Relaxed structures from a DFT study of these cases:
- tricarbonyl(2,3-dimethylbutadiene)ruthenium adsorbed on a full inhibitor layer of (dimethylamino)trimethylsilane (bound by SiMe3(NMe2) + H* → SiC3H9* + C2H7N; 0.7 per nm²) on methylated amorphous SiO2 (a model of SiOCH), with 2.8 Si-CH3 and 1.4 OH per nm²
- the reaction Ru(dmbd)(CO)3 → Ru(dmbd)(CO)2* + CO (Ru(dmbd)(CO)3 = tricarbonyl(2,3-dimethylbutadiene)ruthenium) at a full inhibitor layer of (dimethylamino)trimethylsilane (bound by SiMe3(NMe2) + H* → SiC3H9* + C2H7N; 0.7 per nm²) on methylated amorphous SiO2 (a model of SiOCH), with 2.8 Si-CH3 and 1.4 OH per nm²
- the reaction O-H* + Ru(dmbd)(CO)3 → O-Ru(CO)3(dmbd·H)* (Ru(dmbd)(CO)3 = tricarbonyl(2,3-dimethylbutadiene)ruthenium) at a full inhibitor layer of (dimethylamino)trimethylsilane (bound by SiMe3(NMe2) + H* → SiC3H9* + C2H7N; 0.7 per nm²) on methylated amorphous SiO2 (a model of SiOCH), with 2.8 Si-CH3 and 1.4 OH per nm²

They can include metastable forms and reference structures, such as a clean host or a free molecule. Learned potentials proposed many of the starting structures, and made any amorphous part.

A slab (C16H38O59RuSi30), relaxed in r2SCAN+rVV10 with the first 34 atoms held:
144
Lattice="12.0481 0 0 -0.1842 12.0409 0 0 0 27.5" pbc="T T F"
H 6.495 8.504 6
H 1.397 2.37 6.221
H 5.891 4.253 6.189
H 11.44 11.547 6.235
O 0.269 11.591 6.618
O 0.771 2.226 6.933
O 8.161 3.645 7.092
H 10.633 4.226 7.212
Si 6.606 3.958 7.436
Si 6.571 8.685 7.449
Si 0.771 0.764 7.654
O 7.192 10.182 7.743
H 2.94 4.14 7.884
Si 9.444 3.98 8.027
O 5.941 2.668 8.148
O 7.549 7.546 8.092
O 5.076 8.57 8.086
O 2.237 0.405 8.21
O 6.488 5.182 8.481
O 9.145 0.083 8.704
O 11.695 0.874 8.784
O 9.067 5.368 8.81
O 3.884 10.753 8.875
O 9.703 2.679 8.951
Si 7.654 6.183 8.968
Si 7.948 10.878 9
Si 3.326 0.06 9.347
Si 10.2 1.178 9.301
Si 4.285 9.267 9.312
O 8.806 9.659 9.647
O 2.968 8.441 9.835
O 6.863 11.426 10.101
O 5.329 9.28 10.562
O 2.308 11.819 10.685
Si 3.016 4.299 9.33
O 3.024 5.894 9.466
O 4.474 1.162 9.663
Si 5.367 2.514 9.67
O 4.381 3.741 9.991
O 1.797 3.607 10.148
O 7.309 6.46 10.521
Si 2.854 7.023 10.578
O 6.538 2.631 10.809
O 10.328 1.087 10.903
Si 9.198 9.477 11.214
O 1.41 6.786 11.282
O 11.726 3.265 11.548
O 10.675 10.027 11.476
O 4.132 7.036 11.59
Si 1.297 3.319 11.664
O 9.012 7.965 11.727
Si 7.093 11.465 11.715
Si 10.471 2.327 11.933
O 9.043 3.152 11.878
Si 4.96 8.409 11.92
Si 7.578 2.41 12.036
Si 7.661 7.096 11.96
Si 2 0.3 12.127
O 7.934 0.846 12.052
O 8.176 10.351 12.099
O 1.962 1.932 12.209
O 0.314 11.827 12.329
O 6.402 7.982 12.515
O 1.699 4.572 12.644
Si 1.17 6.119 12.745
O 5.867 11.268 12.749
O 3.947 9.282 12.826
Si 11.432 10.601 12.781
O 7.964 5.977 13.064
O 11.712 6.119 13.349
O 0.27 9.341 13.27
O 2.733 11.64 13.263
O 10.771 1.802 13.417
O 7.07 2.749 13.54
H 9.228 3.892 13.684
O 1.94 7.172 13.733
Si 3.346 10.293 13.939
O 10.417 11.228 13.894
Si 1.139 8.479 14.33
Si 5.96 11.243 14.415
Si 10.326 0.689 14.507
O 9.206 4.266 14.575
Si 8.529 5.754 14.576
H 8.259 10.342 14.726
O 8.766 0.976 14.801
H 7.015 9.095 14.751
O 6.217 0.723 14.94
Si 7.385 1.845 14.9
Si 11.315 6.478 14.924
O 9.73 6.809 14.93
O 2.251 9.518 14.866
O 4.519 10.714 14.941
O 4.593 7.56 15.129
C 7.252 10.113 15.067
O 0.079 7.846 15.378
H 2.227 0.753 15.457
H 6.302 5.502 15.613
O 11.162 0.885 15.844
H 11.337 4.184 15.799
H 1.759 2.402 15.871
C 7.239 6.005 15.851
H 7.047 7.075 15.924
H 0.861 4.978 16.001
C 11.828 5.122 16.058
C 4.522 7.811 16.246
H 7.234 10.147 16.16
C 1.881 1.392 16.272
C 7.286 2.745 16.496
H 6.394 3.369 16.549
H 3.089 5.209 16.532
H 8.164 3.355 16.691
H 7.587 5.672 16.83
H 0.634 10.402 16.788
Si 0.285 0.777 17.002
H 2.677 1.415 17.02
H 11.587 5.377 17.093
H 1.77 7.134 17.188
H 7.204 1.984 17.275
H 4.37 4.546 17.55
C 3.369 4.973 17.56
C 0.205 11.046 17.558
H 11.261 10.66 17.806
H 2.679 4.201 17.916
H 11.699 2.91 18.085
C 2.313 7.231 18.121
Ru 4.342 8.093 18.119
C 3.854 9.946 18.09
O 3.555 11.051 18.104
C 11.795 1.871 18.41
C 3.257 6.191 18.429
C 6.216 8.31 18.405
H 0.835 10.953 18.446
O 7.34 8.414 18.608
H 10.829 1.554 18.81
H 1.741 7.703 18.911
H 5.647 4.95 19.125
H 0.472 1.841 19.228
C 4.108 6.424 19.55
C 5.188 5.469 19.966
C 3.92 7.672 20.241
H 5.97 5.995 20.513
H 2.921 8.022 20.47
H 4.77 4.713 20.638
H 4.657 7.916 20.998

A slab (C16H38O59RuSi30), relaxed in r2SCAN+rVV10 with the first 34 atoms held:
144
Lattice="12.0481 0 0 -0.1842 12.0409 0 0 0 27.5" pbc="T T F"
H 6.495 8.504 6
H 1.397 2.37 6.221
H 5.891 4.253 6.189
H 11.44 11.547 6.235
O 0.269 11.591 6.618
O 0.771 2.226 6.933
O 8.161 3.645 7.092
H 10.633 4.226 7.212
Si 6.606 3.958 7.436
Si 6.571 8.685 7.449
Si 0.771 0.764 7.654
O 7.192 10.182 7.743
H 2.94 4.14 7.884
Si 9.444 3.98 8.027
O 5.941 2.668 8.148
O 7.549 7.546 8.092
O 5.076 8.57 8.086
O 2.237 0.405 8.21
O 6.488 5.182 8.481
O 9.145 0.083 8.704
O 11.695 0.874 8.784
O 9.067 5.368 8.81
O 3.884 10.753 8.875
O 9.703 2.679 8.951
Si 7.654 6.183 8.968
Si 7.948 10.878 9
Si 3.326 0.06 9.347
Si 10.2 1.178 9.301
Si 4.285 9.267 9.312
O 8.806 9.659 9.647
O 2.968 8.441 9.835
O 6.863 11.426 10.101
O 5.329 9.28 10.562
O 2.308 11.819 10.685
Si 3.017 4.299 9.33
O 3.017 5.894 9.463
O 4.473 1.164 9.663
Si 5.368 2.515 9.67
O 4.384 3.745 9.99
O 1.803 3.604 10.154
O 7.308 6.466 10.516
Si 2.851 7.022 10.577
O 6.538 2.631 10.81
O 10.325 1.086 10.904
Si 9.202 9.486 11.213
O 1.407 6.784 11.282
O 11.731 3.255 11.546
O 10.676 10.046 11.474
O 4.137 7.03 11.58
Si 1.302 3.315 11.67
O 9.024 7.971 11.72
Si 7.09 11.466 11.716
Si 10.47 2.327 11.933
O 9.044 3.152 11.874
Si 4.971 8.398 11.917
Si 7.58 2.413 12.038
Si 7.68 7.093 11.951
Si 2.01 0.298 12.131
O 7.93 0.847 12.058
O 8.174 10.351 12.098
O 1.978 1.932 12.216
O 0.318 11.844 12.336
O 6.411 7.963 12.517
O 1.687 4.574 12.65
Si 1.157 6.12 12.748
O 5.864 11.263 12.749
Si 11.433 10.617 12.78
O 3.975 9.242 12.867
O 8.011 5.963 13.031
O 0.277 9.359 13.26
O 2.743 11.616 13.255
O 10.766 1.812 13.421
O 11.698 6.129 13.356
O 7.075 2.759 13.541
H 9.223 3.882 13.737
O 1.93 7.178 13.728
O 10.414 11.239 13.893
Si 3.358 10.279 13.953
Si 1.131 8.487 14.322
Si 5.964 11.245 14.417
Si 10.324 0.698 14.513
O 9.192 4.28 14.618
Si 8.509 5.766 14.57
H 7.049 9.11 14.731
H 8.273 10.373 14.742
O 8.766 0.99 14.812
O 6.216 0.729 14.931
Si 7.381 1.855 14.905
Si 11.301 6.488 14.934
O 2.254 9.507 14.872
O 4.529 10.707 14.949
O 9.71 6.808 14.961
C 7.266 10.126 15.065
H 6.247 5.409 15.404
O 0.058 7.87 15.366
H 2.204 0.711 15.466
C 7.095 6.022 15.714
H 6.787 7.07 15.68
O 11.167 0.888 15.845
H 11.441 4.184 15.777
H 1.806 2.366 15.931
H 0.895 5.094 16.072
C 11.851 5.15 16.071
H 7.229 10.139 16.158
C 1.888 1.34 16.302
H 4.185 6.7 16.299
H 2.504 7.372 16.446
C 7.264 2.757 16.496
H 6.34 3.332 16.558
H 8.11 3.413 16.681
H 7.345 5.788 16.749
H 0.572 10.386 16.812
C 3.329 6.88 16.939
Si 0.272 0.766 17.02
H 2.688 1.305 17.047
H 11.537 5.371 17.095
H 7.231 1.998 17.282
H 3.356 3.854 17.451
H 4.843 4.786 17.59
C 0.16 11.037 17.586
H 1.096 7.844 17.734
H 11.212 10.668 17.842
O 3.564 10.74 17.919
C 3.858 4.635 18.032
C 3.063 5.904 17.961
H 11.685 2.916 18.054
C 3.592 9.657 18.286
C 11.783 1.887 18.408
H 0.794 10.933 18.469
C 1.415 7.525 18.719
H 10.817 1.58 18.816
C 2.049 6.246 18.902
O 6.601 7.322 18.94
C 5.473 7.532 18.944
Ru 3.589 7.842 18.903
H 3.989 4.266 19.047
H 0.46 1.878 19.225
H 0.759 7.852 19.519
H 0.908 4.649 19.732
C 1.676 5.36 20.053
H 2.516 4.787 20.442
C 3.483 8.185 20.777
H 1.254 5.949 20.867
O 3.37 8.379 21.901

A slab (C7H28O56Si30), relaxed in r2SCAN+rVV10 with the first 34 atoms held:
121
Lattice="12.0481 0 0 -0.1842 12.0409 0 0 0 27.5" pbc="T T F"
H 6.495 8.504 6
H 1.397 2.37 6.221
H 5.891 4.253 6.189
H 11.44 11.547 6.235
O 0.269 11.591 6.618
O 0.771 2.226 6.933
O 8.161 3.645 7.092
H 10.633 4.226 7.212
Si 6.606 3.958 7.436
Si 6.571 8.685 7.449
Si 0.771 0.764 7.654
O 7.192 10.182 7.743
H 2.94 4.14 7.884
Si 9.444 3.98 8.027
O 5.941 2.668 8.148
O 7.549 7.546 8.092
O 5.076 8.57 8.086
O 2.237 0.405 8.21
O 6.488 5.182 8.481
O 9.145 0.083 8.704
O 11.695 0.874 8.784
O 9.067 5.368 8.81
O 3.884 10.753 8.875
O 9.703 2.679 8.951
Si 7.654 6.183 8.968
Si 7.948 10.878 9
Si 3.326 0.06 9.347
Si 10.2 1.178 9.301
Si 4.285 9.267 9.312
O 8.806 9.659 9.647
O 2.968 8.441 9.835
O 6.863 11.426 10.101
O 5.329 9.28 10.562
O 2.308 11.819 10.685
Si 3.016 4.298 9.331
O 3.014 5.894 9.466
O 4.473 1.164 9.663
Si 5.368 2.515 9.67
O 4.384 3.745 9.99
O 1.804 3.603 10.155
O 7.304 6.466 10.514
Si 2.85 7.023 10.579
O 6.538 2.63 10.808
O 10.325 1.086 10.904
Si 9.2 9.484 11.214
O 1.409 6.787 11.289
O 11.729 3.256 11.544
O 10.676 10.037 11.483
O 4.136 7.031 11.581
Si 1.299 3.315 11.669
O 9.02 7.969 11.72
Si 7.09 11.468 11.715
Si 10.47 2.327 11.934
O 9.044 3.152 11.879
Si 7.675 7.092 11.949
Si 4.97 8.399 11.916
Si 7.579 2.413 12.038
Si 2.006 0.296 12.13
O 7.932 0.848 12.059
O 8.171 10.35 12.098
O 1.972 1.93 12.216
O 0.315 11.838 12.337
O 6.41 7.964 12.517
O 1.681 4.573 12.652
O 5.86 11.272 12.745
Si 1.155 6.121 12.753
Si 11.432 10.612 12.788
O 3.979 9.246 12.868
O 8.001 5.959 13.027
O 0.278 9.359 13.279
O 2.738 11.613 13.256
O 10.772 1.814 13.423
O 11.694 6.131 13.355
O 7.068 2.76 13.538
H 9.214 3.889 13.742
O 1.927 7.17 13.742
O 10.41 11.242 13.894
Si 3.357 10.278 13.953
Si 1.132 8.48 14.34
Si 5.961 11.251 14.412
Si 10.322 0.702 14.514
O 9.176 4.285 14.623
Si 8.497 5.773 14.568
H 7.081 9.125 14.66
O 8.765 1.003 14.812
H 8.275 10.41 14.764
O 6.216 0.731 14.936
Si 7.377 1.862 14.905
Si 11.29 6.496 14.93
O 9.699 6.819 14.948
O 2.264 9.498 14.876
C 7.265 10.127 15.049
O 4.526 10.717 14.95
H 2.234 1.015 15.267
H 6.242 5.417 15.443
O 0.054 7.865 15.377
H 1.564 2.626 15.534
H 6.769 7.088 15.645
C 7.09 6.047 15.715
H 11.415 4.187 15.758
O 11.152 0.877 15.857
C 1.835 1.689 16.028
H 0.857 5.094 16.104
C 11.814 5.151 16.07
H 7.199 10.091 16.139
C 7.251 2.764 16.497
H 6.323 3.332 16.563
H 2.648 1.903 16.726
H 8.093 3.426 16.68
H 0.833 10.607 16.661
H 7.355 5.85 16.755
Si 0.375 0.945 16.91
H 11.465 5.36 17.084
H 7.227 2.003 17.281
C 0.558 11.26 17.491
H 11.727 3.04 18.039
H 11.743 10.819 17.995
H 1.395 11.257 18.195
C 11.884 2.004 18.342
H 10.948 1.631 18.767
H 0.587 1.997 19.135

A slab (C16H38O59RuSi30), relaxed in r2SCAN+rVV10 with the first 34 atoms held:
144
Lattice="12.0481 0 0 -0.1842 12.0409 0 0 0 27.5" pbc="T T F"
H 6.495 8.504 6
H 1.397 2.37 6.221
H 5.891 4.253 6.189
H 11.44 11.547 6.235
O 0.269 11.591 6.618
O 0.771 2.226 6.933
O 8.161 3.645 7.092
H 10.633 4.226 7.212
Si 6.606 3.958 7.436
Si 6.571 8.685 7.449
Si 0.771 0.764 7.654
O 7.192 10.182 7.743
H 2.94 4.14 7.884
Si 9.444 3.98 8.027
O 5.941 2.668 8.148
O 7.549 7.546 8.092
O 5.076 8.57 8.086
O 2.237 0.405 8.21
O 6.488 5.182 8.481
O 9.145 0.083 8.704
O 11.695 0.874 8.784
O 9.067 5.368 8.81
O 3.884 10.753 8.875
O 9.703 2.679 8.951
Si 7.654 6.183 8.968
Si 7.948 10.878 9
Si 3.326 0.06 9.347
Si 10.2 1.178 9.301
Si 4.285 9.267 9.312
O 8.806 9.659 9.647
O 2.968 8.441 9.835
O 6.863 11.426 10.101
O 5.329 9.28 10.562
O 2.308 11.819 10.685
Si 3.018 4.289 9.322
O 3.039 5.885 9.454
O 4.473 1.162 9.666
Si 5.362 2.517 9.659
O 4.377 3.74 9.992
O 1.806 3.56 10.117
O 7.337 6.374 10.554
Si 2.861 7.017 10.559
O 6.548 2.671 10.757
O 10.367 1.104 10.902
O 1.4 6.767 11.225
Si 9.184 9.478 11.21
O 10.667 9.998 11.511
Si 1.329 3.291 11.643
O 11.761 3.279 11.56
O 4.122 7.044 11.591
O 9.012 7.95 11.643
O 9.074 3.209 11.729
Si 7.105 11.511 11.726
Si 10.469 2.379 11.906
Si 7.63 2.482 11.943
Si 4.991 8.393 11.922
O 7.951 0.905 11.969
Si 7.709 7.043 11.982
Si 1.971 0.268 12.119
O 8.167 10.365 12.1
O 1.959 1.898 12.217
O 0.289 11.795 12.327
O 6.428 7.938 12.497
O 1.794 4.552 12.584
Si 1.196 6.072 12.676
Si 11.403 10.587 12.816
O 5.923 11.364 12.838
O 4.055 9.258 12.921
O 8.116 6.089 13.216
O 2.67 11.55 13.237
O 11.747 5.987 13.29
O 10.709 1.857 13.411
O 7.131 2.867 13.433
O 0.188 9.326 13.4
O 1.934 7.153 13.659
O 10.398 11.258 13.907
H 10.025 8.353 13.963
Si 3.322 10.257 13.967
H 8.419 9.04 14.086
Si 1.096 8.383 14.356
Si 10.224 0.717 14.451
Si 5.855 11.479 14.499
O 8.632 0.906 14.617
C 9.122 8.375 14.573
Si 8.555 6.623 14.734
Si 7.394 1.97 14.784
O 6.087 1.006 14.929
Si 11.523 6.085 14.934
O 2.248 9.413 14.874
O 4.413 10.879 14.963
H 5.132 6.32 15.134
H 5.419 8.047 15.101
O 9.952 5.869 15.215
H 1.891 0.518 15.305
H 3.776 7.446 15.263
H 8.08 10.686 15.343
O 0.086 7.589 15.366
H 0.058 3.789 15.514
H 9.401 8.805 15.536
H 6.821 9.453 15.503
C 7.029 10.523 15.536
H 1.485 4.834 15.642
C 4.813 7.266 15.556
C 0.411 4.775 15.828
O 7.379 6.301 15.753
O 10.937 0.974 15.861
H 7.576 4.077 16.024
H 1.82 2.044 16.181
C 7.765 3.024 16.233
H 11.692 10.187 16.241
C 1.715 0.962 16.288
H 5.664 4.803 16.383
H 8.827 2.916 16.465
H 6.816 10.866 16.554
H 2.516 0.61 16.943
H 0.244 4.864 16.905
Si 0.04 0.504 16.952
H 4.697 9.46 17.037
H 7.199 2.722 17.114
C 4.857 7.324 17.058
C 11.752 10.705 17.201
C 5.434 4.975 17.424
H 3.224 8.645 17.513
C 4.316 8.618 17.613
H 0.559 10.297 17.744
C 4.722 6.129 17.818
Ru 6.976 6.569 17.781
H 10.846 10.455 17.758
C 7.885 8.262 17.858
H 5.368 4.095 18.052
C 8.535 5.491 18.129
O 8.43 9.243 18.066
H 11.751 2.51 18.354
O 9.469 4.895 18.395
C 11.72 1.431 18.523
H 4.565 8.774 18.662
H 2.888 5.919 18.819
H 10.726 1.181 18.901
C 3.933 6.094 19.097
H 0.397 1.193 19.305
C 6.69 6.74 19.612
H 4.246 5.276 19.744
H 3.96 7.023 19.66
O 6.587 6.864 20.749

A slab (C7H28O56Si30), relaxed in r2SCAN+rVV10 with the first 34 atoms held:
121
Lattice="12.0481 0 0 -0.1842 12.0409 0 0 0 27.5" pbc="T T F"
H 6.495 8.504 6
H 1.397 2.37 6.221
H 5.891 4.253 6.189
H 11.44 11.547 6.235
O 0.269 11.591 6.618
O 0.771 2.226 6.933
O 8.161 3.645 7.092
H 10.633 4.226 7.212
Si 6.606 3.958 7.436
Si 6.571 8.685 7.449
Si 0.771 0.764 7.654
O 7.192 10.182 7.743
H 2.94 4.14 7.884
Si 9.444 3.98 8.027
O 5.941 2.668 8.148
O 7.549 7.546 8.092
O 5.076 8.57 8.086
O 2.237 0.405 8.21
O 6.488 5.182 8.481
O 9.145 0.083 8.704
O 11.695 0.874 8.784
O 9.067 5.368 8.81
O 3.884 10.753 8.875
O 9.703 2.679 8.951
Si 7.654 6.183 8.968
Si 7.948 10.878 9
Si 3.326 0.06 9.347
Si 10.2 1.178 9.301
Si 4.285 9.267 9.312
O 8.806 9.659 9.647
O 2.968 8.441 9.835
O 6.863 11.426 10.101
O 5.329 9.28 10.562
O 2.308 11.819 10.685
Si 3.017 4.298 9.33
O 3.013 5.893 9.468
O 4.473 1.164 9.662
Si 5.367 2.514 9.67
O 4.386 3.746 9.99
O 1.804 3.598 10.15
O 7.306 6.461 10.517
Si 2.848 7.023 10.579
O 6.534 2.622 10.813
O 10.326 1.09 10.903
Si 9.202 9.48 11.212
O 1.406 6.793 11.288
O 11.726 3.268 11.535
O 10.681 10.025 11.476
O 4.133 7.033 11.584
Si 1.297 3.317 11.664
O 9.02 7.967 11.718
Si 7.094 11.467 11.715
Si 10.466 2.34 11.922
O 9.038 3.159 11.864
Si 4.968 8.401 11.918
Si 7.58 2.41 12.037
Si 7.675 7.091 11.952
Si 2.004 0.295 12.132
O 7.939 0.845 12.064
O 8.175 10.348 12.097
O 1.961 1.929 12.212
O 0.316 11.827 12.336
O 6.408 7.963 12.516
O 1.688 4.575 12.642
O 5.865 11.27 12.744
Si 1.158 6.121 12.752
Si 11.428 10.605 12.784
O 3.977 9.25 12.868
O 8.005 5.968 13.04
O 0.258 9.352 13.302
O 2.738 11.62 13.26
O 10.76 1.828 13.41
O 11.701 6.125 13.361
O 7.081 2.752 13.543
O 1.933 7.175 13.736
H 9.207 3.889 13.757
O 10.39 11.244 13.871
Si 3.355 10.283 13.955
Si 1.134 8.476 14.348
Si 5.965 11.245 14.41
Si 10.336 0.707 14.495
O 9.162 4.283 14.638
Si 8.503 5.779 14.581
H 7.091 9.117 14.639
O 8.789 1.011 14.85
H 8.279 10.406 14.771
O 6.237 0.722 14.94
Si 7.389 1.86 14.914
Si 11.307 6.473 14.942
O 2.261 9.503 14.879
O 4.529 10.716 14.95
O 9.718 6.809 14.964
C 7.267 10.116 15.043
H 6.224 5.505 15.433
O 0.072 7.843 15.393
H 11.439 4.151 15.742
C 7.104 6.074 15.734
H 6.841 7.134 15.715
O 11.265 0.885 15.781
H 0.878 5.058 16.085
C 11.835 5.114 16.064
H 7.19 10.064 16.132
C 7.243 2.774 16.497
H 6.363 3.416 16.51
H 10.962 9.935 16.629
H 8.123 3.371 16.721
H 1.635 11.491 16.655
H 7.355 5.814 16.763
H 11.495 5.306 17.084
Si 11.611 0.25 17.272
H 1.876 1.111 17.253
H 7.114 2.026 17.283
H 9.532 10.7 17.323
C 1.411 0.133 17.403
C 10.619 10.619 17.409
H 9.827 1.502 18.435
H 11.328 2.43 18.4
H 10.84 10.154 18.373
H 1.532 11.807 18.386
C 10.913 1.429 18.533
H 11.135 1.106 19.553

A slab (C16H38O59RuSi30), relaxed in r2SCAN+rVV10 with the first 34 atoms held:
144
Lattice="12.0481 0 0 -0.1842 12.0409 0 0 0 27.5" pbc="T T F"
H 6.495 8.504 6
H 1.397 2.37 6.221
H 5.891 4.253 6.189
H 11.44 11.547 6.235
O 0.269 11.591 6.618
O 0.771 2.226 6.933
O 8.161 3.645 7.092
H 10.633 4.226 7.212
Si 6.606 3.958 7.436
Si 6.571 8.685 7.449
Si 0.771 0.764 7.654
O 7.192 10.182 7.743
H 2.94 4.14 7.884
Si 9.444 3.98 8.027
O 5.941 2.668 8.148
O 7.549 7.546 8.092
O 5.076 8.57 8.086
O 2.237 0.405 8.21
O 6.488 5.182 8.481
O 9.145 0.083 8.704
O 11.695 0.874 8.784
O 9.067 5.368 8.81
O 3.884 10.753 8.875
O 9.703 2.679 8.951
Si 7.654 6.183 8.968
Si 7.948 10.878 9
Si 3.326 0.06 9.347
Si 10.2 1.178 9.301
Si 4.285 9.267 9.312
O 8.806 9.659 9.647
O 2.968 8.441 9.835
O 6.863 11.426 10.101
O 5.329 9.28 10.562
O 2.308 11.819 10.685
Si 3.019 4.298 9.33
O 3.022 5.894 9.465
O 4.473 1.163 9.661
Si 5.367 2.512 9.668
O 4.386 3.744 9.99
O 1.805 3.601 10.148
O 7.32 6.458 10.52
Si 2.849 7.022 10.576
O 6.54 2.619 10.801
O 10.328 1.089 10.904
Si 9.207 9.492 11.212
O 1.404 6.787 11.278
O 11.731 3.264 11.535
O 10.672 10.071 11.481
O 4.131 7.036 11.585
Si 1.302 3.317 11.664
O 9.036 7.975 11.716
Si 7.084 11.462 11.716
Si 10.467 2.341 11.924
O 9.036 3.154 11.862
Si 4.98 8.395 11.916
Si 7.577 2.408 12.033
Si 7.697 7.089 11.95
Si 2.027 0.299 12.141
O 7.924 0.84 12.071
O 8.165 10.344 12.094
O 1.975 1.932 12.21
O 0.349 11.822 12.38
O 6.419 7.95 12.506
O 1.694 4.577 12.639
Si 1.162 6.122 12.745
O 5.855 11.244 12.747
Si 11.414 10.628 12.805
O 4.011 9.246 12.89
O 8.036 5.974 13.043
O 0.207 9.342 13.307
O 2.801 11.639 13.253
O 10.76 1.84 13.415
O 11.709 6.124 13.365
O 7.059 2.763 13.526
O 1.934 7.19 13.718
H 9.205 3.876 13.785
O 10.382 11.279 13.888
Si 3.372 10.288 13.953
Si 1.119 8.482 14.329
H 7.195 9.129 14.377
Si 5.998 11.213 14.41
Si 10.321 0.741 14.52
Si 8.514 5.783 14.59
O 9.15 4.278 14.661
O 2.244 9.525 14.835
H 8.315 10.417 14.785
O 6.244 0.699 14.899
O 8.774 1.061 14.86
Si 7.356 1.88 14.906
Si 11.33 6.46 14.954
O 9.741 6.796 14.981
C 7.307 10.047 14.956
O 4.551 10.678 14.994
H 6.212 5.586 15.414
O 0.096 7.833 15.404
H 11.458 4.136 15.742
C 7.11 6.119 15.728
H 6.899 7.191 15.711
O 11.236 0.922 15.81
H 0.918 5.021 16.038
H 7.199 9.802 16.012
C 11.875 5.093 16.055
C 7.1 2.835 16.446
H 6.19 3.431 16.374
H 4.44 7.772 16.57
H 7.939 3.479 16.691
H 2.678 7.679 16.692
H 7.335 5.841 16.758
H 11.575 5.287 17.087
H 1.819 9.862 17.151
H 6.951 2.127 17.263
C 3.596 7.789 17.265
H 11.435 10.299 17.303
H 1.705 0.484 17.414
C 4.245 0.793 17.413
H 9.722 10.726 17.438
Si 11.313 0.71 17.456
O 4.06 1.93 17.47
Ru 4.518 11.009 17.568
H 1.243 2.163 17.68
C 6.324 11.409 17.703
C 9.154 8.028 17.824
C 10.724 10.966 17.799
C 0.999 1.13 17.937
H 3.696 6.912 17.911
C 2.546 10.031 17.934
H 9.084 1.63 18.029
H 10.313 2.904 17.977
O 7.431 11.646 17.95
C 3.56 9.039 18.102
O 9.991 7.382 18.214
C 10.116 1.871 18.277
H 6.037 7.827 18.336
H 2.159 10.562 18.796
H 10.749 10.745 18.87
H 1.169 1.004 19.009
C 4.627 9.338 18.984
C 5.772 8.402 19.224
H 10.217 1.815 19.364
H 6.656 8.954 19.547
C 4.539 10.64 19.629
H 5.519 7.691 20.018
H 3.607 10.936 20.104
H 5.412 10.948 20.196

A slab (C15H38O58RuSi30), relaxed in r2SCAN+rVV10 with the first 34 atoms held:
142
Lattice="12.0481 0 0 -0.1842 12.0409 0 0 0 27.5" pbc="T T F"
H 6.495 8.504 6
H 1.397 2.37 6.221
H 5.891 4.253 6.189
H 11.44 11.547 6.235
O 0.269 11.591 6.618
O 0.771 2.226 6.933
O 8.161 3.645 7.092
H 10.633 4.226 7.212
Si 6.606 3.958 7.436
Si 6.571 8.685 7.449
Si 0.771 0.764 7.654
O 7.192 10.182 7.743
H 2.94 4.14 7.884
Si 9.444 3.98 8.027
O 5.941 2.668 8.148
O 7.549 7.546 8.092
O 5.076 8.57 8.086
O 2.237 0.405 8.21
O 6.488 5.182 8.481
O 9.145 0.083 8.704
O 11.695 0.874 8.784
O 9.067 5.368 8.81
O 3.884 10.753 8.875
O 9.703 2.679 8.951
Si 7.654 6.183 8.968
Si 7.948 10.878 9
Si 3.326 0.06 9.347
Si 10.2 1.178 9.301
Si 4.285 9.267 9.312
O 8.806 9.659 9.647
O 2.968 8.441 9.835
O 6.863 11.426 10.101
O 5.329 9.28 10.562
O 2.308 11.819 10.685
Si 3.018 4.299 9.33
O 3.02 5.894 9.467
O 4.473 1.163 9.662
Si 5.367 2.513 9.668
O 4.386 3.744 9.99
O 1.804 3.601 10.149
O 7.319 6.458 10.519
Si 2.848 7.023 10.578
O 6.54 2.621 10.801
O 10.328 1.09 10.905
Si 9.208 9.492 11.212
O 1.404 6.787 11.282
O 11.731 3.265 11.538
O 10.675 10.07 11.477
O 4.131 7.036 11.586
Si 1.303 3.318 11.666
O 9.037 7.975 11.715
Si 7.085 11.463 11.715
Si 10.468 2.34 11.927
O 9.037 3.154 11.865
Si 7.698 7.09 11.95
Si 4.98 8.396 11.916
Si 7.577 2.409 12.033
Si 2.028 0.3 12.14
O 7.924 0.841 12.07
O 8.167 10.345 12.094
O 1.976 1.933 12.21
O 0.349 11.822 12.38
O 6.42 7.951 12.506
O 1.696 4.578 12.641
O 5.855 11.246 12.746
Si 1.164 6.122 12.751
Si 11.416 10.626 12.802
O 4.011 9.247 12.889
O 8.038 5.974 13.04
O 0.209 9.341 13.303
O 2.802 11.641 13.252
O 10.762 1.838 13.418
O 11.713 6.121 13.376
O 7.059 2.763 13.526
O 1.937 7.193 13.72
H 9.207 3.88 13.786
O 10.378 11.275 13.882
Si 3.371 10.29 13.952
Si 1.121 8.485 14.33
H 7.202 9.135 14.362
Si 5.997 11.215 14.409
Si 10.32 0.736 14.518
Si 8.516 5.788 14.589
O 9.151 4.282 14.662
O 2.243 9.53 14.836
H 8.315 10.421 14.796
O 6.242 0.7 14.902
O 8.772 1.058 14.856
Si 7.356 1.879 14.906
Si 11.327 6.469 14.961
O 9.739 6.805 14.979
C 7.306 10.046 14.952
O 4.552 10.678 14.992
H 6.213 5.59 15.414
O 0.099 7.839 15.405
C 7.11 6.128 15.721
H 6.894 7.199 15.686
O 11.231 0.907 15.813
H 11.438 4.152 15.779
H 7.182 9.792 16.005
H 0.902 5.032 16.073
C 11.86 5.111 16.08
C 7.102 2.834 16.448
H 6.194 3.433 16.376
H 4.438 7.788 16.42
H 7.942 3.476 16.693
H 2.695 7.62 16.661
H 7.338 5.867 16.755
H 11.553 5.32 17.107
C 3.646 7.744 17.173
H 1.841 9.792 17.186
H 11.396 10.203 17.186
H 6.952 2.125 17.263
H 9.685 10.622 17.327
H 1.687 0.341 17.423
Si 11.294 0.604 17.447
C 4.232 0.745 17.471
O 4.037 1.877 17.562
Ru 4.54 10.964 17.571
H 1.242 2.014 17.745
C 10.684 10.851 17.703
C 6.335 11.404 17.69
H 3.826 6.849 17.774
O 7.44 11.66 17.926
C 0.982 0.976 17.96
H 9.087 1.592 18.013
C 2.589 9.943 17.953
H 10.383 2.797 18.089
C 3.62 8.962 18.058
H 6.111 7.773 18.17
C 10.12 1.759 18.311
H 2.222 10.443 18.842
H 10.703 10.585 18.764
C 4.712 9.246 18.916
H 1.135 0.809 19.029
C 5.88 8.321 19.083
H 10.178 1.625 19.394
H 6.77 8.876 19.384
C 4.62 10.519 19.616
H 5.674 7.585 19.867
H 3.697 10.779 20.128
H 5.503 10.821 20.171
